Relaxed point defects in Nb9VO25 (I-4)

Each is one defect in a periodic cell, named by the atoms that it adds and removes. Nearby atoms may have rearranged, and its site needn't be the most stable one. Unless it was free, the lattice is the bulk crystal's, which may come from another functional.

Zr in place of one V atom (Nb27O75V2Zr, charge -1), loosely relaxed in r2SCAN:
105
Lattice="0 0 -11.4544 7.895 -7.895 -5.7272 -7.895 -7.895 -5.7272" pbc="T T T"
Nb 0.017 -15.763 -19.128
O -2.769 -12.352 -19.059
Nb 1.706 -12.332 -19.051
O -0.153 -11.367 -19.106
Nb -1.826 -10.68 -19.137
O 0.773 -13.949 -19.026
O 0.816 -9.056 -17.345
O 1.749 -11.789 -17.159
O -2.264 -10.295 -17.222
Nb -4.447 -9.593 -17.209
O -6.053 -8.686 -17.207
O 3.456 -8.038 -17.173
O 4.454 -10.649 -17.14
Nb 2.761 -9.704 -17.137
O -2.769 -12.312 -15.291
O -0.164 -11.319 -15.284
Nb -1.831 -10.616 -15.315
O -3.913 -9.656 -15.281
O 3.911 -6.111 -15.282
O 0.819 -13.959 -15.249
Nb 1.669 -12.303 -15.243
O 2.437 -10.159 -15.245
O -1.176 -8.679 -15.21
O 1.194 -7.106 -15.214
O -2.435 -5.63 -15.249
V 0.011 -7.895 -14.258
O 4.46 -10.607 -13.35
O -2.322 -10.39 -13.383
Nb -4.416 -9.53 -13.381
O -6.025 -8.631 -13.368
O 6.056 -7.098 -13.427
Nb 4.431 -6.24 -13.383
O 2.331 -5.385 -13.382
O 1.786 -11.795 -13.341
Nb 2.747 -9.716 -13.303
O 0.794 -9.08 -13.302
O 3.428 -8.027 -13.318
O -3.399 -7.751 -13.326
O -0.77 -6.703 -13.302
Nb -2.708 -6.067 -13.304
O -4.459 -5.189 -13.348
O -1.781 -3.992 -13.341
Nb 0.008 -15.766 -11.495
O 0.802 -13.962 -11.468
O -0.155 -11.374 -11.467
Nb -1.786 -10.573 -11.499
O -3.936 -9.675 -11.465
O 7.798 -7.981 -11.465
O 3.966 -6.107 -11.462
Nb 1.804 -5.196 -11.496
O 0.161 -4.424 -11.461
O -0.802 -1.831 -11.46
O -2.826 -12.323 -11.446
Nb 1.695 -12.33 -11.417
O 2.529 -10.244 -11.43
O -2.524 -5.551 -11.434
Nb -1.67 -3.438 -11.42
O 2.831 -3.446 -11.448
O -1.299 -8.741 -11.331
O 1.334 -7.039 -11.329
Zr 0.016 -7.888 -10.151
O 4.457 -10.806 -9.566
O -2.36 -10.453 -9.554
Nb -4.428 -9.575 -9.567
O -6.058 -8.693 -9.577
Nb -7.875 -7.878 -9.582
Nb 4.447 -6.204 -9.561
O 2.368 -5.321 -9.551
O -4.464 -4.992 -9.577
O -0.029 -0.103 -9.556
O 1.811 -11.918 -9.514
Nb 2.804 -9.743 -9.482
O 3.499 -8.054 -9.511
O -3.474 -7.728 -9.519
O 6.087 -7.038 -9.526
Nb -2.78 -6.037 -9.483
O -1.814 -3.876 -9.517
O 0.943 -9.448 -9.428
O -0.925 -6.337 -9.423
O -1.123 -8.686 -7.877
O 1.142 -7.103 -7.878
O -3.912 -9.676 -7.658
O 3.912 -6.095 -7.651
Nb 1.84 -5.097 -7.683
O 2.625 -10.3 -7.584
O -2.631 -5.493 -7.586
O 0.153 -4.443 -7.649
Nb -1.669 -3.434 -7.604
O 2.751 -3.405 -7.608
O -0.759 -1.846 -7.601
V 0.008 -7.892 -6.843
O -0.799 -6.722 -5.893
O 2.272 -5.477 -5.765
O -3.434 -7.741 -5.727
O 6.074 -7.063 -5.74
Nb 4.454 -6.173 -5.75
Nb -2.732 -6.077 -5.689
O -4.46 -5.146 -5.688
O -1.745 -3.992 -5.709
Nb 1.832 -5.167 -3.858
O 0.161 -4.48 -3.819
Nb -1.653 -3.464 -3.793
O 2.752 -3.448 -3.842
O -0.816 -1.835 -3.797
O -0.045 -0.102 -1.924

Zr in place of one V atom (Nb27O75V2Zr, charge +1), loosely relaxed in r2SCAN:
105
Lattice="0 0 -11.4544 7.895 -7.895 -5.7272 -7.895 -7.895 -5.7272" pbc="T T T"
O 0.86 -13.965 -19.13
O -2.763 -12.336 -19.136
Nb 1.595 -12.274 -19.103
O -0.189 -11.37 -19.127
Nb -1.855 -10.621 -19.147
O 4.474 -10.71 -17.279
O 1.729 -11.76 -17.214
O -2.329 -10.423 -17.189
Nb 2.742 -9.756 -17.182
Nb -4.389 -9.534 -17.184
O 0.862 -8.987 -17.172
O -6.016 -8.664 -17.195
O 3.503 -8.113 -17.158
Nb -7.843 -7.917 -17.193
Nb 1.682 -12.296 -15.271
O -0.137 -11.312 -15.308
Nb -1.843 -10.69 -15.304
O 2.528 -10.21 -15.273
O -3.898 -9.692 -15.251
O -1.225 -8.694 -15.31
O 7.785 -7.998 -15.276
O 3.905 -6.156 -15.294
O 0.798 -13.939 -15.222
O 1.111 -7.019 -15.182
O -2.368 -5.621 -15.195
O -2.733 -12.37 -15.146
V -0.038 -7.963 -14.345
O 0.788 -9.16 -13.487
O 1.852 -11.859 -13.355
Nb -4.42 -9.604 -13.358
O -6.061 -8.731 -13.353
Nb -7.841 -7.894 -13.376
O -3.558 -7.691 -13.396
O 6.094 -7.076 -13.407
Nb 4.489 -6.216 -13.392
O 2.413 -5.267 -13.416
O 4.466 -10.601 -13.29
O -2.259 -10.31 -13.339
Nb 2.786 -9.695 -13.337
O 3.431 -8.008 -13.332
Nb -2.868 -6.024 -13.324
O -4.448 -5.008 -13.334
O -1.729 -4.036 -13.315
O -0.88 -6.936 -13.183
O 0.907 -14.042 -11.45
O -2.911 -12.381 -11.451
Nb 1.678 -12.354 -11.453
O -0.228 -11.628 -11.48
Nb -1.857 -10.809 -11.488
O 2.397 -10.198 -11.461
O -3.821 -9.584 -11.46
O 7.783 -7.889 -11.454
O 1.559 -6.985 -11.495
O 4.044 -6.022 -11.458
Nb 1.966 -5.128 -11.506
O -2.363 -5.786 -11.393
O 0.121 -4.768 -11.381
Nb -1.653 -3.48 -11.397
O 2.79 -3.365 -11.42
O -0.669 -1.958 -11.436
O -0.82 -9.057 -11.241
Zr -0.338 -7.067 -11.082
O 0.114 -8.899 -10.125
O -4.47 -5.023 -9.729
O -2.347 -10.411 -9.567
Nb 2.849 -9.781 -9.571
Nb -4.414 -9.56 -9.577
O -6.075 -8.716 -9.586
O 3.343 -8.026 -9.586
Nb -7.842 -7.856 -9.554
O 1.734 -11.742 -9.548
O 4.474 -10.623 -9.508
O 6.035 -7.153 -9.534
Nb 4.447 -6.273 -9.546
O 2.382 -5.307 -9.53
O -1.855 -3.91 -9.496
O -3.52 -7.72 -9.428
Nb -2.804 -6.043 -9.355
O -0.97 -6.471 -9.305
O 2.364 -10.128 -7.686
O 1.197 -7.114 -7.722
Nb 1.819 -5.174 -7.678
O -3.915 -9.686 -7.649
O -1.161 -8.733 -7.577
O 7.781 -7.982 -7.634
O 3.904 -6.182 -7.637
O 0.151 -4.437 -7.641
Nb -1.646 -3.431 -7.57
O -0.777 -1.837 -7.571
O -2.695 -5.443 -7.514
O 2.804 -3.458 -7.523
V 0.024 -7.86 -6.715
O -0.796 -6.628 -5.844
Nb 4.441 -6.316 -5.752
O 2.288 -5.502 -5.751
O -3.404 -7.724 -5.691
O 6.102 -7.08 -5.732
O -1.769 -3.946 -5.654
Nb -2.733 -6.046 -5.627
O -4.441 -5.093 -5.527
Nb 1.894 -5.151 -3.869
O 2.802 -3.425 -3.935
O 0.211 -4.404 -3.806
Nb -1.539 -3.471 -3.752
O -0.784 -1.838 -3.791

Zr in place of one V atom (Nb27O75V2Zr, charge +3, atomic moments summing to 1.7 μB), loosely relaxed in r2SCAN:
105
Lattice="0 0 -11.4544 7.895 -7.895 -5.7272 -7.895 -7.895 -5.7272" pbc="T T T"
O 0.855 -13.971 -19.146
O -2.754 -12.342 -19.119
Nb 1.563 -12.278 -19.075
O -0.183 -11.341 -19.119
Nb -1.878 -10.638 -19.133
O 1.71 -11.777 -17.181
O 4.497 -10.66 -17.207
O -2.336 -10.39 -17.196
Nb -4.384 -9.479 -17.195
O 0.821 -9.041 -17.221
O -5.975 -8.556 -17.176
Nb 2.691 -9.8 -17.138
O 3.398 -8.117 -17.104
O -0.152 -11.263 -15.308
Nb -1.901 -10.695 -15.295
O -3.89 -9.697 -15.261
O -1.198 -8.708 -15.304
O 3.943 -6.152 -15.291
O 0.703 -13.912 -15.16
O -2.699 -12.407 -15.171
Nb 1.544 -12.275 -15.209
O 2.48 -10.216 -15.234
O 1.183 -7.079 -15.204
O -2.403 -5.602 -15.22
V -0.013 -7.964 -14.357
Nb -4.413 -9.589 -13.359
O 0.768 -9.128 -13.404
Nb -7.827 -7.908 -13.401
O -3.552 -7.678 -13.386
O 6.101 -7.094 -13.393
Nb 4.503 -6.248 -13.385
Nb -2.894 -5.996 -13.358
O 2.433 -5.289 -13.401
O 1.832 -11.846 -13.325
O 4.463 -10.617 -13.317
O -2.273 -10.317 -13.343
Nb 2.785 -9.707 -13.297
O -6.056 -8.732 -13.347
O 3.434 -8.017 -13.311
O -0.87 -6.857 -13.26
O -4.454 -4.982 -13.317
O -1.707 -4.024 -13.314
O -2.857 -12.476 -11.485
O -0.2 -11.432 -11.466
Nb -1.937 -10.894 -11.489
O -3.806 -9.607 -11.463
O 7.793 -7.876 -11.456
O 1.521 -6.997 -11.473
Nb 2.031 -5.098 -11.49
O 0.759 -13.967 -11.404
Nb 1.655 -12.35 -11.411
O 2.406 -10.173 -11.403
O 4.028 -6.022 -11.45
O -2.352 -5.74 -11.409
O 0.151 -4.761 -11.368
Nb -1.649 -3.45 -11.414
O 2.712 -3.306 -11.427
O -0.603 -1.974 -11.423
O -1.038 -8.885 -11.189
Zr -0.366 -6.857 -11.224
O -0.178 -8.786 -10.177
O -4.563 -5.076 -9.747
O -2.359 -10.444 -9.577
Nb -4.417 -9.567 -9.58
O -5.98 -8.569 -9.604
O 3.35 -8.057 -9.58
Nb -7.83 -7.885 -9.576
O 1.758 -11.721 -9.519
O 4.605 -10.632 -9.501
Nb 2.977 -9.848 -9.522
O -3.366 -7.729 -9.477
O 6.034 -7.232 -9.518
Nb 4.46 -6.33 -9.538
O 2.421 -5.315 -9.526
O -1.812 -4.012 -9.508
O -0.12 -0.119 -9.549
Nb -2.948 -5.968 -9.407
O -0.889 -6.423 -9.254
O 2.433 -10.16 -7.658
O -3.907 -9.665 -7.656
O -1.122 -8.723 -7.713
O 1.231 -7.114 -7.697
Nb 1.848 -5.161 -7.676
O 0.17 -4.45 -7.664
O 3.924 -6.215 -7.64
O -2.727 -5.461 -7.551
Nb -1.636 -3.445 -7.578
O -0.776 -1.854 -7.571
O 2.824 -3.452 -7.526
V 0.022 -7.873 -6.757
O -0.811 -6.655 -5.875
Nb -7.833 -7.917 -5.756
O 6.053 -7.226 -5.758
Nb 4.42 -6.441 -5.763
O 2.32 -5.489 -5.751
O -3.368 -7.728 -5.686
Nb -2.727 -6.033 -5.653
O -1.741 -3.973 -5.675
O -4.483 -5.125 -5.557
Nb 1.948 -5.206 -3.868
O 2.739 -3.394 -3.923
O 0.224 -4.543 -3.797
Nb -1.427 -3.522 -3.761
O -0.612 -1.91 -3.81
O -0.073 -0.114 -1.908

Zr in place of one V atom (Nb27O75V2Zr, atomic moments summing to 0.8 μB), loosely relaxed in r2SCAN:
105
Lattice="0 0 -11.4544 7.895 -7.895 -5.7272 -7.895 -7.895 -5.7272" pbc="T T T"
Nb 0.018 -15.766 -19.149
O -2.769 -12.351 -19.052
O -0.148 -11.365 -19.11
Nb -1.834 -10.692 -19.136
O 0.782 -13.953 -19.033
Nb 1.693 -12.338 -19.049
O 0.829 -9.055 -17.356
O 1.75 -11.785 -17.16
O 4.442 -10.676 -17.187
O -2.262 -10.284 -17.223
Nb -4.454 -9.602 -17.209
O -6.056 -8.69 -17.211
O 3.474 -8.038 -17.161
Nb 2.779 -9.7 -17.126
O 0.809 -13.951 -15.256
O -2.76 -12.305 -15.289
O -0.164 -11.299 -15.283
Nb -1.839 -10.6 -15.315
O -3.911 -9.663 -15.28
O 3.914 -6.104 -15.278
Nb 1.627 -12.291 -15.245
O 2.445 -10.153 -15.245
O -1.168 -8.672 -15.214
O 1.19 -7.116 -15.214
O -2.446 -5.637 -15.247
V 0.013 -7.897 -14.248
O -2.318 -10.372 -13.379
Nb -4.419 -9.524 -13.377
O -6.028 -8.635 -13.382
O 6.061 -7.089 -13.411
Nb 4.434 -6.245 -13.377
O 2.325 -5.401 -13.378
O 1.776 -11.791 -13.344
O 4.451 -10.631 -13.332
Nb 2.755 -9.715 -13.309
O 0.801 -9.085 -13.3
O 3.439 -8.031 -13.319
O -3.408 -7.746 -13.331
O -0.776 -6.7 -13.301
Nb -2.712 -6.068 -13.312
O -4.448 -5.165 -13.317
O -1.772 -3.999 -13.342
Nb 0.012 -15.767 -11.517
O 0.818 -13.965 -11.469
O -0.15 -11.372 -11.457
Nb -1.788 -10.568 -11.495
O -3.936 -9.67 -11.462
O 3.954 -6.104 -11.459
Nb 1.803 -5.209 -11.492
O -0.81 -1.827 -11.466
O -2.83 -12.311 -11.447
Nb 1.676 -12.327 -11.423
O 2.524 -10.234 -11.423
O -2.506 -5.571 -11.422
O 0.155 -4.431 -11.447
O 2.823 -3.453 -11.448
Nb -1.649 -3.439 -11.425
O -1.282 -8.739 -11.3
O 1.309 -7.046 -11.298
Zr 0.015 -7.895 -10.097
O -2.361 -10.451 -9.55
Nb -4.44 -9.582 -9.565
O -6.059 -8.689 -9.565
Nb -7.877 -7.877 -9.603
Nb 4.456 -6.193 -9.56
O -4.481 -4.975 -9.556
O -0.048 -0.102 -9.567
O 1.842 -11.935 -9.519
O 4.473 -10.822 -9.546
Nb 2.861 -9.752 -9.502
O 3.513 -8.054 -9.519
O -3.489 -7.726 -9.527
O 6.087 -7.039 -9.54
Nb -2.846 -6.026 -9.507
O 2.366 -5.323 -9.546
O -1.836 -3.862 -9.521
O 0.961 -9.47 -9.412
O -0.945 -6.325 -9.388
O -1.1 -8.685 -7.896
O 1.123 -7.103 -7.893
O -3.905 -9.675 -7.658
O 3.909 -6.095 -7.652
Nb 1.849 -5.084 -7.679
O 2.604 -10.271 -7.598
O -2.606 -5.517 -7.603
O 0.15 -4.443 -7.647
Nb -1.656 -3.428 -7.606
O 2.752 -3.404 -7.602
O -0.768 -1.839 -7.603
V 0.009 -7.892 -6.841
O -0.81 -6.718 -5.905
O 2.269 -5.491 -5.765
O -3.443 -7.744 -5.714
O 6.085 -7.044 -5.746
Nb 4.463 -6.167 -5.749
Nb -2.747 -6.083 -5.672
O -4.444 -5.128 -5.739
O -1.749 -3.994 -5.709
O -0.083 -0.09 -5.747
Nb 1.842 -5.178 -3.857
O 0.16 -4.505 -3.818
Nb -1.615 -3.474 -3.797
O 2.74 -3.453 -3.84
O -0.804 -1.842 -3.807
O -0.061 -0.1 -1.934

Zr in place of one V atom (Nb27O75V2Zr, charge +2, atomic moments summing to 0.9 μB), loosely relaxed in r2SCAN:
105
Lattice="0 0 -11.4544 7.895 -7.895 -5.7272 -7.895 -7.895 -5.7272" pbc="T T T"
O 0.859 -13.974 -19.151
O -2.766 -12.36 -19.126
Nb 1.569 -12.281 -19.081
O -0.195 -11.378 -19.102
Nb -1.878 -10.654 -19.123
O 4.478 -10.664 -17.268
O 1.727 -11.78 -17.188
O -2.321 -10.4 -17.183
Nb -4.374 -9.504 -17.176
O 0.826 -9.027 -17.216
O -5.98 -8.594 -17.171
Nb 2.69 -9.801 -17.145
O 3.423 -8.132 -17.125
O -0.131 -11.317 -15.295
Nb -1.838 -10.694 -15.284
O -3.881 -9.689 -15.25
O -1.197 -8.71 -15.294
O 7.771 -8.002 -15.29
O 3.936 -6.181 -15.296
O 0.814 -13.955 -15.181
O -2.714 -12.387 -15.16
Nb 1.663 -12.309 -15.221
O 2.492 -10.201 -15.234
O 1.164 -7.072 -15.196
O -2.385 -5.615 -15.213
V -0.019 -7.954 -14.341
Nb -4.403 -9.601 -13.358
O 0.766 -9.12 -13.394
O -6.045 -8.732 -13.365
Nb -7.818 -7.913 -13.425
O -3.534 -7.693 -13.372
O 6.101 -7.108 -13.397
Nb 4.502 -6.261 -13.39
O 2.434 -5.303 -13.402
O 1.839 -11.839 -13.319
O -2.267 -10.333 -13.336
Nb 2.771 -9.707 -13.291
O 3.418 -8.014 -13.304
Nb -2.885 -6.006 -13.345
O -4.459 -4.999 -13.34
O -1.715 -4.033 -13.317
O 4.457 -10.595 -13.246
O -0.872 -6.853 -13.25
O -2.892 -12.469 -11.475
O -0.218 -11.47 -11.475
Nb -1.943 -10.899 -11.477
O -3.816 -9.616 -11.454
O 7.805 -7.858 -11.471
O 4.041 -6.033 -11.451
Nb 2.019 -5.115 -11.499
O 0.795 -13.98 -11.416
Nb 1.658 -12.344 -11.415
O 2.376 -10.165 -11.393
O 1.523 -6.974 -11.428
O -2.373 -5.733 -11.409
O 0.155 -4.737 -11.39
Nb -1.663 -3.453 -11.406
O 2.758 -3.325 -11.414
O -0.633 -1.96 -11.448
O -1.076 -8.888 -11.213
Zr -0.387 -6.859 -11.169
O -0.095 -8.876 -10.275
O -4.472 -4.994 -9.718
O -2.349 -10.452 -9.567
Nb -4.414 -9.564 -9.568
O -6.058 -8.722 -9.598
O 3.39 -8.061 -9.569
Nb -7.837 -7.873 -9.6
O 1.736 -11.723 -9.522
O 4.567 -10.67 -9.496
Nb 2.962 -9.839 -9.521
O 6.053 -7.179 -9.522
Nb 4.464 -6.294 -9.535
O 2.421 -5.301 -9.522
O -1.852 -3.898 -9.498
O -3.521 -7.722 -9.446
Nb -2.833 -6.036 -9.371
O -0.986 -6.482 -9.336
O 2.393 -10.152 -7.666
O -1.118 -8.765 -7.7
O 1.205 -7.117 -7.734
Nb 1.829 -5.167 -7.678
O 0.157 -4.443 -7.655
O -3.905 -9.688 -7.644
O 3.914 -6.213 -7.637
Nb -1.643 -3.431 -7.577
O -0.767 -1.843 -7.555
O -2.708 -5.437 -7.529
O 2.815 -3.458 -7.518
V 0.016 -7.885 -6.769
O -0.819 -6.672 -5.883
Nb -7.82 -7.923 -5.78
O 6.07 -7.191 -5.762
Nb 4.42 -6.441 -5.766
O 2.302 -5.518 -5.759
O -3.387 -7.718 -5.7
O -1.736 -3.97 -5.662
Nb -2.73 -6.032 -5.643
O -4.475 -5.109 -5.538
Nb 1.954 -5.19 -3.872
O 2.81 -3.447 -3.924
O 0.244 -4.491 -3.793
Nb -1.442 -3.52 -3.757
O -0.707 -1.871 -3.806
O -0.073 -0.088 -1.918
